Relaxed structures: amorphous Ge29Si21Te42Se8

A learned potential made each cell by melting and quenching, and DFT then relaxed it at 0 K.

A cell of the glass, with its volume free (29 Ge, 8 Se, 21 Si and 42 Te atoms), relaxed in r2SCAN+rVV10:
100
Lattice="14.6023 0 0 0 14.6023 0 0 0 14.6023" pbc="T T T"
Si 0.652 8.845 0.337
Si 14.495 11.032 0.52
Ge 11.02 8.99 0.605
Se 6.419 8.346 1.037
Ge 6.688 1.7 1.224
Te 11.851 14.337 1.25
Te 4.529 4.775 1.311
Si 6.763 6.071 1.313
Te 9.344 2.779 1.375
Te 13.329 7.534 1.412
Se 2.595 8.416 1.455
Te 7.82 13.784 1.528
Ge 14.278 1.02 1.752
Te 3.667 0.726 2.134
Se 10.178 11.001 2.061
Te 1.19 4.397 2.25
Ge 2.671 12.878 2.206
Ge 13.368 3.308 2.556
Te 4.676 11.26 2.58
Si 13.964 11.268 2.818
Si 11.905 12.348 2.834
Ge 9.838 0.554 2.929
Si 13.992 9.009 3.436
Si 6.35 12.942 3.492
Te 10.365 7.434 3.594
Si 1.633 8.3 3.601
Ge 5.011 4.601 3.844
Te 7.249 5.955 3.829
Se 0.163 0.291 4.069
Ge 0.984 12.566 4.125
Si 5.115 0.261 4.161
Si 1.318 6.037 4.171
Te 6.623 2.385 4.338
Ge 9.814 10.2 4.49
Si 12.497 7.841 4.828
Ge 13.385 3.646 5.016
Ge 2.645 9.986 5.09
Te 11.064 12.99 5.104
Te 7.491 11.604 5.247
Si 13.881 5.985 5.398
Te 10.988 2.679 5.546
Ge 3.167 5.19 5.507
Te 4.984 8.936 5.877
Ge 13.029 0.113 5.965
Te 3.777 14.541 6.245
Ge 14.547 12.759 6.482
Ge 6.504 3.206 6.946
Si 4.428 6.737 6.922
Te 11.628 9.065 6.916
Te 0.099 2.553 7.159
Si 2.38 3.658 7.197
Te 6.746 5.742 7.345
Te 1.23 9.06 7.438
Ge 13.675 10.625 7.521
Ge 4.283 2.167 7.558
Ge 0.034 6.666 7.569
Se 10.589 5.575 7.809
Si 10.647 3.267 7.954
Te 7.928 14.6 8.071
Si 8.408 2.481 8.288
Te 1.289 13.467 8.643
Ge 1.763 5.352 8.794
Ge 12.449 6.765 8.843
Te 7.898 8.851 8.792
Te 11.514 14.219 8.787
Te 5.028 12.285 9.095
Te 3.67 6.968 9.351
Se 4.451 1.523 9.828
Ge 11.745 2.019 9.849
Si 13.644 13.257 9.781
Si 6.051 14.475 9.773
Se 13.174 11.024 9.868
Ge 8.472 10.847 10.48
Te 7.933 3.444 10.557
Te 11.461 8.36 10.722
Te 12.902 4.961 10.843
Ge 8.851 7.236 10.759
Si 0.829 4.66 10.897
Te 1.36 2.227 11.222
Ge 6.106 11.188 11.221
Si 13.532 1.634 11.566
Ge 9.907 2.096 11.57
Se 13.626 13.973 11.964
Ge 6.787 0.005 12.121
Te 4.459 9.388 12.165
Te 6.129 6.006 12.4
Te 0.8 8.349 12.431
Te 9.351 14.289 12.375
Ge 12.666 6.972 12.716
Te 8.667 9.283 12.743
Te 1.759 5.765 12.944
Si 6.364 8.288 13.348
Te 5.65 12.662 13.312
Te 5.782 2.049 13.35
Te 12.464 10.812 13.625
Ge 10.566 3.276 13.668
Te 13.146 2.795 13.802
Te 10.267 5.871 13.879
Ge 7.748 4.761 14.1
Te 1.687 12.612 14.363

A cell of the glass, with its volume free (29 Ge, 8 Se, 21 Si and 42 Te atoms), relaxed in r2SCAN+rVV10:
100
Lattice="14.5158 0 0 0 14.5158 0 0 0 14.5158" pbc="T T T"
Si 5.341 3.12 0.218
Si 4.581 6.776 0.211
Si 12.058 4.107 0.477
Te 5.856 0.674 0.59
Ge 2.525 5.702 0.935
Te 8.341 7.327 0.949
Te 13 10.758 0.957
Te 7.047 11.654 1.013
Te 2.849 12.167 1.006
Si 11.033 2.249 1.431
Ge 14.24 0.007 1.737
Si 9.46 11.68 1.769
Si 6.125 6.623 1.907
Si 3.871 14.272 2.009
Se 12.273 5.487 2.324
Te 8.954 3.261 2.381
Te 5.595 4.184 2.502
Te 1.95 1.208 2.719
Te 1.353 8.873 2.772
Se 10.14 13.6 2.931
Te 12.623 1.681 3.332
Te 1.75 4.864 3.26
Si 9.34 7.27 3.253
Ge 2.047 11.333 3.401
Si 10.261 5.135 3.464
Se 11.278 8.471 3.47
Si 10.227 10.465 3.616
Te 5.423 8.006 3.897
Te 14.136 12.848 3.873
Te 5.337 13.643 3.899
Si 11.534 12.294 4.258
Ge 1.537 7.058 4.735
Si 7.792 8.147 4.788
Te 8.239 10.589 5.183
Ge 3.362 12.636 5.263
Te 13.671 6.19 5.532
Ge 10.2 4.421 5.82
Te 11.157 2.096 5.938
Te 7.396 4.374 6.087
Te 14.032 10.158 6.422
Ge 1.438 13.966 6.416
Te 4.797 10.92 6.644
Te 11.093 13.101 6.628
Te 3.126 1.568 6.671
Te 3.801 5.046 6.846
Ge 7.955 6.878 6.833
Ge 3.093 7.664 6.772
Te 6.959 0.247 7.153
Si 13.828 7.822 7.398
Se 13.881 1.094 7.748
Ge 0.924 3.068 7.774
Ge 10.078 5.961 7.795
Ge 12.19 11.15 7.973
Se 10.468 9.528 8.208
Si 5.816 12.714 8.152
Te 6.158 7.831 8.469
Ge 11.779 7.604 8.625
Te 1.847 12.428 8.733
Ge 6.908 3.949 8.768
Te 1.284 7.195 8.818
Si 5.045 5.565 8.974
Ge 3.911 1.479 9.195
Te 7.653 11.343 9.226
Ge 6.403 1.579 9.362
Ge 14.309 14.02 9.458
Ge 4.055 13.603 9.595
Te 12.834 3.991 9.655
Te 10.513 0.939 9.83
Te 9.165 4.646 9.84
Ge 1.854 2.555 10.115
Ge 12.665 12.272 10.159
Te 4.232 9.902 10.282
Ge 3.739 6.04 11.037
Te 12.514 7.873 11.115
Si 10.653 13.296 11.11
Ge 8.211 12.958 11.222
Ge 2.422 8.268 11.452
Te 0.447 0.836 11.586
Ge 12.213 2.102 11.551
Ge 6.996 0.622 11.697
Si 2.197 4.305 11.742
Si 12.73 5.452 11.679
Te 14.293 11.231 11.931
Te 7.318 7.36 12.075
Te 4.645 13.757 12.113
Ge 5.899 9.566 12.241
Si 5.426 5.868 12.728
Si 0.178 5.011 12.838
Te 9.835 9.794 12.834
Se 6.598 3.864 12.988
Ge 7.635 11.252 12.979
Se 11.001 5.107 13.22
Ge 11.451 13.522 13.362
Te 3.94 9.08 13.991
Te 2.829 3.306 14.139
Ge 13.81 12.905 14.06
Te 9.849 0.899 14.18
Se 14.091 3.288 14.309
Te 0.588 7.017 14.295
Si 10.819 11.46 14.425

A cell of the glass, with its volume free (29 Ge, 8 Se, 21 Si and 42 Te atoms), relaxed in r2SCAN+rVV10:
100
Lattice="14.6278 0 0 0 14.6278 0 0 0 14.6278" pbc="T T T"
Te 2.055 8.533 0.077
Te 14.167 11.841 0.334
Ge 7.977 10.197 0.397
Ge 3.656 11.871 0.428
Te 5.146 2.589 0.463
Si 9.333 4.667 0.48
Se 9.238 8.091 0.739
Te 0.835 3.616 0.854
Te 4.692 6.438 0.957
Si 1.631 10.723 1.157
Te 11.641 4.873 1.543
Te 12.015 0.014 1.697
Te 7.899 14.431 2.017
Si 5.551 0.845 2.185
Ge 4.135 13.562 2.168
Ge 5.376 4.347 2.476
Te 8.163 4.679 2.759
Te 1.763 14.483 2.788
Ge 10.123 1.523 2.857
Ge 7.584 7.484 2.985
Te 8.124 10.555 3.004
Te 10.997 10.612 3.081
Te 4.915 9.998 3.248
Te 1.074 10.764 3.637
Te 1.432 8.009 3.893
Ge 5.19 12.456 4.126
Te 2.192 4.513 4.291
Ge 7.666 13.013 4.34
Te 5.139 1.659 4.585
Se 5.639 6.524 4.936
Te 10.647 14.406 4.908
Ge 2.853 0.415 5.065
Si 10.618 9.406 5.278
Te 12.965 3.656 5.35
Ge 8.471 8.29 5.382
Si 5.106 8.767 5.507
Te 12.354 7.645 5.767
Ge 8.098 0.392 5.85
Si 3.631 5.92 5.859
Si 2.865 8.128 5.953
Si 0.731 3.587 6.164
Te 3.536 12.722 6.191
Ge 12.119 1.399 6.382
Te 8.439 2.933 6.625
Si 1.337 1.399 6.667
Ge 6.863 9.794 6.803
Te 14.091 14.358 6.782
Se 11.047 10.93 6.992
Se 0.035 10.473 7.241
Te 8.909 6.663 7.467
Si 12.643 9.406 7.538
Ge 1.61 8.781 7.907
Te 8.188 13.242 7.855
Si 3.816 4.999 7.957
Ge 10.373 2.055 8.081
Te 4.754 2.663 8.121
Si 1.522 4.699 8.121
Ge 6.863 7.881 8.508
Te 0.117 6.699 8.567
Ge 4.765 13.692 8.589
Si 2.442 1.699 8.714
Te 11.23 4.227 9.2
Te 4.834 11.069 9.41
Ge 9.18 0.34 9.473
Ge 4.974 6.519 9.522
Se 2.546 14.302 9.698
Te 12.186 8.395 9.796
Si 2.742 9.771 9.837
Se 1.395 3.334 9.959
Te 13.51 1.01 10.357
Te 9.006 10.759 10.46
Te 7.078 1.273 10.702
Ge 7.492 8.584 10.839
Te 12.265 12.43 10.81
Ge 8.069 3.808 11.016
Si 3.672 7.979 11.007
Te 0.555 10.549 10.991
Si 12.071 2.922 11.142
Ge 10.3 14.059 11.447
Te 5.502 4.813 11.652
Te 9.375 6.875 11.655
Ge 11.307 10.013 11.765
Se 2.047 6.659 11.853
Te 13.102 4.867 12.356
Ge 5.549 8.662 12.428
Si 8.806 12.431 12.422
Si 10.766 1.569 12.539
Ge 0.28 8.259 12.715
Ge 0.465 12.705 12.726
Ge 14.294 0.477 12.819
Te 6.426 13.014 12.776
Te 3.06 13.165 12.876
Si 6.074 6.574 13.548
Te 8.638 2.643 13.585
Te 1.84 1.613 13.724
Si 8.409 6.494 13.923
Ge 5.696 10.719 13.906
Ge 12.445 1.357 14.203
Se 9.784 11.642 14.316
Si 13.154 3.629 14.545

A cell of the glass, with its volume free (29 Ge, 8 Se, 21 Si and 42 Te atoms), relaxed in r2SCAN+rVV10:
100
Lattice="14.614 0 0 0 14.614 0 0 0 14.614" pbc="T T T"
Te 3.626 12.613 0.488
Ge 8.89 6.241 0.614
Se 12.225 8.446 0.558
Si 8.219 2.285 0.675
Te 13.394 14.101 0.855
Te 5.909 3.032 1.145
Ge 7.371 9.855 1.14
Si 11.812 3.088 1.871
Ge 10.924 6.945 1.868
Te 6.966 7.382 2.044
Ge 5.073 10.918 1.986
Te 2.488 1.486 2.101
Te 0.288 5.702 2.181
Te 0.53 10.026 2.336
Si 9.593 2.549 2.568
Te 9.617 10.706 2.566
Ge 0.125 12.619 2.623
Si 13.146 1.266 2.651
Si 12.438 5.197 2.657
Ge 2.517 13.511 2.699
Te 6.229 12.905 3.365
Ge 2.906 10.6 3.497
Si 0.568 1.92 3.65
Te 9.558 0.352 3.82
Ge 10.085 8.336 3.79
Te 8.72 4.583 3.857
Si 0.44 4.193 4.221
Si 12.029 0.281 4.474
Ge 7.904 11.272 4.514
Te 13.007 12.574 4.649
Te 4.356 8.433 4.666
Te 5.18 2.389 4.903
Te 12.794 4.845 5.143
Te 12.401 8.619 5.054
Ge 3.566 13.693 5.093
Si 6.723 9.355 5.422
Ge 8.284 7.475 5.473
Te 1.128 0.526 5.766
Ge 7.195 3.67 5.869
Te 2.096 4.859 5.947
Ge 10.583 3.165 6.115
Te 2.092 11.486 6.087
Te 9.176 12.689 6.395
Te 12.397 1.247 6.766
Si 3.726 9.69 6.839
Ge 2.121 2.536 7.177
Te 6.3 5.71 7.229
Si 4.48 2.114 7.342
Ge 11.427 7.615 7.275
Te 8.365 1.969 7.505
Te 5.936 10.638 7.509
Te 9.174 8.83 7.701
Te 4.734 14.283 7.982
Te 10.932 5.08 8.147
Se 2.758 8.151 8.203
Si 10.034 11.659 8.568
Ge 8.451 6.1 9.049
Te 14.289 12.177 8.96
Te 13.107 8.285 9.142
Si 1.173 2.61 9.424
Ge 5.262 3.284 9.442
Te 10.761 14.058 9.391
Ge 7.709 3.671 9.532
Ge 12.132 10.729 9.489
Te 1.583 5.089 9.805
Te 13.449 2.12 10.112
Te 6.469 8.187 10.178
Ge 4.738 0.984 10.251
Ge 3.896 8.582 10.303
Se 8.482 11.341 10.287
Ge 0.804 10.087 10.63
Si 2.541 1.477 10.983
Te 3.333 11.008 10.977
Si 4.105 4.679 11.273
Ge 13.58 13.469 11.258
Te 9.315 2.413 11.376
Si 9.52 13.101 11.358
Te 10.218 6.718 11.63
Ge 14.375 5.344 11.798
Si 3.417 6.902 11.961
Ge 11.85 10.465 12.018
Se 6.428 4.691 12.243
Te 1.435 14.297 12.324
Si 8.303 0.276 12.356
Si 6.525 6.95 12.406
Te 5.797 14.447 12.38
Si 3.182 2.985 12.632
Ge 12.354 8.031 12.726
Ge 13.901 1.425 12.807
Te 1.166 7.42 12.869
Te 14.266 11.222 12.854
Se 10.809 12.422 13.092
Si 8.56 7.572 13.299
Te 0.892 3.549 13.623
Se 8.382 9.816 13.553
Se 4.756 7.651 13.669
Ge 9.091 3.988 13.818
Te 11.757 3.688 14.023
Ge 4.312 1.409 14.269
Se 8.797 0.168 14.599

A cell of the glass, with its volume free (29 Ge, 8 Se, 21 Si and 42 Te atoms), relaxed in r2SCAN+rVV10:
100
Lattice="14.5395 0 0 0 14.5395 0 0 0 14.5395" pbc="T T T"
Ge 0.238 12.401 0.309
Si 8.058 13.502 0.737
Ge 7.412 3.517 0.859
Ge 4.959 6.551 0.863
Ge 9.961 0.418 1.117
Te 3.149 4.487 1.063
Te 1.648 10.047 1.079
Te 8.998 11.223 1.212
Te 2.849 14.152 1.266
Te 14.003 2.142 1.568
Te 13.613 6.737 1.554
Ge 5.772 1.831 1.652
Ge 13.595 9.512 1.9
Ge 8.068 7.507 2.026
Ge 7.934 5.119 2.704
Te 6.923 14.25 2.956
Te 4.096 8.18 3.104
Te 10.269 8.428 3.146
Ge 11.662 11.999 3.121
Te 14.405 12.389 3.096
Ge 14.299 4.327 3.207
Ge 4.279 13.668 3.433
Te 10.295 4.438 3.53
Te 10.655 0.005 3.66
Ge 4.663 2.82 3.675
Ge 6.62 8.554 3.704
Ge 2.294 3.889 3.837
Ge 13.531 0.367 4.179
Te 7.551 10.908 4.454
Ge 6.516 4.15 4.576
Ge 3.159 6.257 4.792
Te 3.514 11.547 4.751
Si 10.536 6.617 4.85
Ge 4.181 0.902 5.113
Te 1.669 1.405 5.264
Te 12.868 2.996 5.337
Te 12.98 7.019 5.354
Se 8.058 2.863 5.929
Te 11.526 11.62 5.873
Ge 6.889 7.659 6.01
Si 5.654 11.254 6.079
Te 1.886 8.156 6.161
Te 5.266 5.603 6.412
Ge 13.94 10.293 6.385
Si 13.03 13.657 6.352
Te 9.206 6.978 7.001
Te 0.729 12.716 7.248
Se 8.52 13.217 7.234
Si 5.177 0.501 7.274
Si 14.008 3.336 7.514
Te 1.719 4.457 7.465
Te 5.575 9.253 7.602
Si 6.253 12.966 7.594
Si 6.93 2.013 7.755
Se 10.641 1.641 8.016
Si 0.893 6.805 8.074
Ge 12.961 7.18 8.094
Si 12.427 0.227 8.335
Si 8.672 0.578 8.51
Se 14.313 1.479 8.786
Te 12.333 4.635 8.907
Te 3.346 0.734 8.97
Te 13.135 9.899 9.003
Si 14.443 11.979 9.561
Te 6.266 3.429 9.748
Te 5.858 12.062 9.95
Te 2.311 7.248 10.207
Te 12.533 13.429 10.467
Si 5.03 1.407 10.745
Se 8.759 0.293 10.773
Ge 2.086 4.557 10.968
Ge 14.005 4.703 11.007
Te 6.78 8.012 11.026
Te 1.88 11.572 11.05
Si 6.583 14.183 11.158
Ge 0.688 9.21 11.515
Te 9.714 5.02 11.625
Te 9.231 11.134 11.719
Se 13.241 6.775 12.193
Te 12.715 2.877 12.346
Te 1.459 0.775 12.604
Si 7.813 6.302 12.589
Ge 3.766 2.2 12.72
Si 7.438 9.714 12.871
Te 6.086 4.571 13.354
Ge 1.577 4.69 13.485
Se 3.97 7.782 13.482
Ge 6.342 13.561 13.529
Si 1.791 8.48 13.616
Ge 11.415 5.613 13.714
Te 5.409 11.09 13.687
Si 0.262 2.688 13.771
Ge 10.708 11.664 13.795
Te 13.036 10.404 13.862
Si 0.333 6.66 13.952
Se 10.588 8.092 13.989
Te 11.797 14.054 14.08
Si 8.379 7.939 14.173
Te 9.582 2.617 14.293
Si 4.702 0.64 14.376

A cell of the glass, with its volume free (29 Ge, 8 Se, 21 Si and 42 Te atoms), relaxed in r2SCAN+rVV10:
100
Lattice="14.5877 0 0 0 14.5877 0 0 0 14.5877" pbc="T T T"
Te 13.057 9.415 0.07
Ge 6.986 12.047 0.119
Si 5.322 5.536 1.463
Te 11.43 6.284 1.511
Ge 3.272 6.831 1.466
Te 4.364 1.472 1.637
Ge 7.101 7.067 1.798
Te 1.479 4.967 1.98
Si 1.153 13.878 2.009
Se 1.508 11.523 2.144
Ge 9.034 5.488 2.192
Te 9.659 9.864 2.198
Te 8.739 2.821 2.274
Se 13.499 14.22 2.338
Ge 7.197 10.918 2.441
Ge 3.862 11.311 3.394
Te 2.34 0.946 3.492
Te 0.302 8.237 3.593
Te 3.799 8.427 3.554
Ge 6.551 8.699 3.599
Te 9.784 13.862 3.56
Te 5.27 4.39 3.709
Si 0.805 10.502 4.169
Si 7.753 12.501 4.21
Te 13.194 3.377 4.52
Te 5.689 13.91 4.574
Si 13.5 13.969 4.637
Ge 9.038 3.084 4.839
Te 9.464 5.698 4.858
Te 13.131 11.412 4.87
Ge 3.076 5.551 5.081
Ge 6.809 6.601 5.215
Ge 11.373 14.48 5.603
Ge 11.171 2.334 5.788
Te 2.603 11.267 5.752
Se 0.566 0.099 5.887
Si 8.064 11.49 6.302
Te 2.754 3.1 6.53
Te 9.926 9.82 6.493
Te 7.041 2.778 6.552
Ge 0.126 3.634 6.689
Si 6.396 0.327 6.816
Te 0.16 6.236 6.884
Te 4.725 6.527 7.037
Ge 7.943 8.136 7.047
Te 6.128 10.086 7.063
Ge 13.757 11.696 7.471
Te 8.269 13.548 7.789
Te 11.62 13.224 7.9
Si 11.391 3.094 8.022
Se 13.295 9.393 8.062
Se 11.058 5.379 8.358
Ge 4.547 0.349 8.516
Si 13.601 2.614 8.572
Ge 3.747 4.534 8.651
Si 1.835 6.163 8.758
Ge 1 12.957 8.76
Te 2.451 8.604 9.245
Te 4.267 12.231 9.382
Te 9.831 1.728 9.475
Ge 14.274 0.482 9.577
Ge 8.235 7.616 9.601
Si 0.114 9.347 9.871
Te 2.182 1.397 10.238
Te 6.07 1.432 10.456
Si 13.634 3.95 10.473
Si 11.561 5.035 10.615
Si 0.559 5.679 10.617
Te 5.865 8.299 10.594
Te 10.337 8.881 10.622
Te 7.717 5.168 10.753
Ge 5.973 10.888 10.948
Te 0.157 11.581 10.981
Te 8.359 11.915 11.046
Si 9.804 3.619 11.108
Ge 14.015 7.627 11.412
Se 13.09 0.523 11.773
Si 11.686 7.105 11.761
Ge 3.26 12.943 11.836
Si 13.907 2.573 12.323
Ge 4.959 0.133 12.426
Ge 9.075 0.135 12.359
Te 2.257 5.024 12.472
Ge 1.679 2.453 12.561
Te 9.754 2.682 13.411
Te 4.846 11.143 13.369
Ge 8.14 5.424 13.527
Si 8.957 11.376 13.454
Si 0.128 7.805 13.687
Te 7.12 8.057 13.947
Ge 3.224 1.148 13.975
Te 5.787 4.182 13.997
Si 11.215 7.761 14.032
Te 2.539 8.413 14.043
Te 10.637 13.123 13.986
Se 13.054 3.812 14.089
Te 6.985 0.086 14.204
Ge 0.28 5.43 14.331
Si 9.389 9.24 14.343
Se 1.531 13.978 14.342
